Relaxed structures: Al0.6875Ga0.3125As0.625P0.375/GaAs on GaAs(001)

Each layer is strained to the substrate's lattice, and an alloy is one quasirandom cell.

A superlattice of the two layers (Al18As37Ga30P11), relaxed in r2SCAN:
96
Lattice="7.9917 0 0 0 7.9917 0 0 0 33.5019" pbc="T T T"
Al 3.945 0.002 0.723
Al 0.049 4.005 0.708
Al 3.945 3.993 0.723
Al 0.048 7.983 0.706
P 1.99 4.002 2.092
As 5.999 4.006 2.076
P 1.989 7.984 2.09
As 6.001 7.981 2.074
Al 1.959 1.995 3.407
Al 1.993 5.995 3.439
Ga 6.036 1.996 3.472
Al 5.995 5.995 3.504
P 0.015 1.998 4.794
As 3.983 1.999 4.814
P 0.012 5.994 4.787
P 3.981 5.994 4.79
Ga 0.004 3.999 6.121
Ga 0.005 7.988 6.119
Al 3.991 4.053 6.168
Ga 3.991 7.937 6.171
As 1.985 4.012 7.563
As 6.007 4.009 7.565
As 1.981 7.977 7.566
As 6.011 7.981 7.567
Al 1.993 2 8.949
Al 5.999 2.001 8.974
Al 1.947 5.993 8.993
Ga 6.049 5.994 9.012
As 0.014 1.996 10.382
As 3.982 1.998 10.377
P 0.017 5.994 10.38
As 3.983 5.994 10.377
Al 0.044 4.045 11.751
Al 3.951 3.997 11.797
Al 0.045 7.942 11.752
Al 3.951 7.991 11.797
P 1.981 4.013 13.144
As 6.009 4.017 13.139
P 1.981 7.974 13.144
As 6.009 7.97 13.139
Al 1.942 1.998 14.447
Ga 6.053 1.998 14.52
Al 1.995 5.994 14.506
Al 5.995 5.994 14.582
As 3.979 1.998 15.836
P 0.02 1.998 15.858
P 0.018 5.994 15.858
P 3.978 5.994 15.858
Ga 0.011 3.998 17.186
Ga 3.986 4.032 17.215
Ga 0.011 7.99 17.186
Ga 3.986 7.955 17.215
As 1.991 4.002 18.628
As 6.002 4.002 18.607
As 1.991 7.985 18.628
As 6.002 7.985 18.607
Ga 1.997 1.998 20.033
Ga 5.994 1.998 20.019
Ga 1.989 5.994 20.047
Ga 6.003 5.994 20.032
As 3.999 1.998 21.445
As 7.988 1.998 21.447
As 3.999 5.994 21.447
As 7.988 5.994 21.463
Ga 3.997 0 22.866
Ga 7.99 0.003 22.871
Ga 3.997 3.995 22.866
Ga 7.99 3.992 22.871
As 1.999 0.001 24.288
As 5.993 0.001 24.288
As 1.999 3.995 24.288
As 5.993 3.995 24.288
Ga 1.998 1.998 25.711
Ga 5.993 1.998 25.707
Ga 1.998 5.994 25.71
Ga 5.993 5.994 25.706
As 3.999 1.998 27.126
As 7.988 1.998 27.128
As 3.999 5.994 27.127
As 7.988 5.994 27.127
Ga 4.001 0.001 28.546
Ga 7.986 0 28.548
Ga 4.001 3.994 28.546
Ga 7.986 3.996 28.548
As 1.999 0.001 29.951
As 5.992 0.002 29.977
As 1.999 3.994 29.95
As 5.992 3.994 29.976
Ga 1.997 1.998 31.366
Ga 5.994 1.998 31.405
Ga 2.003 5.993 31.359
Ga 5.987 5.993 31.395
As 0.019 1.998 32.807
As 3.976 1.998 32.808
As 0.017 5.993 32.788
As 3.977 5.993 32.809
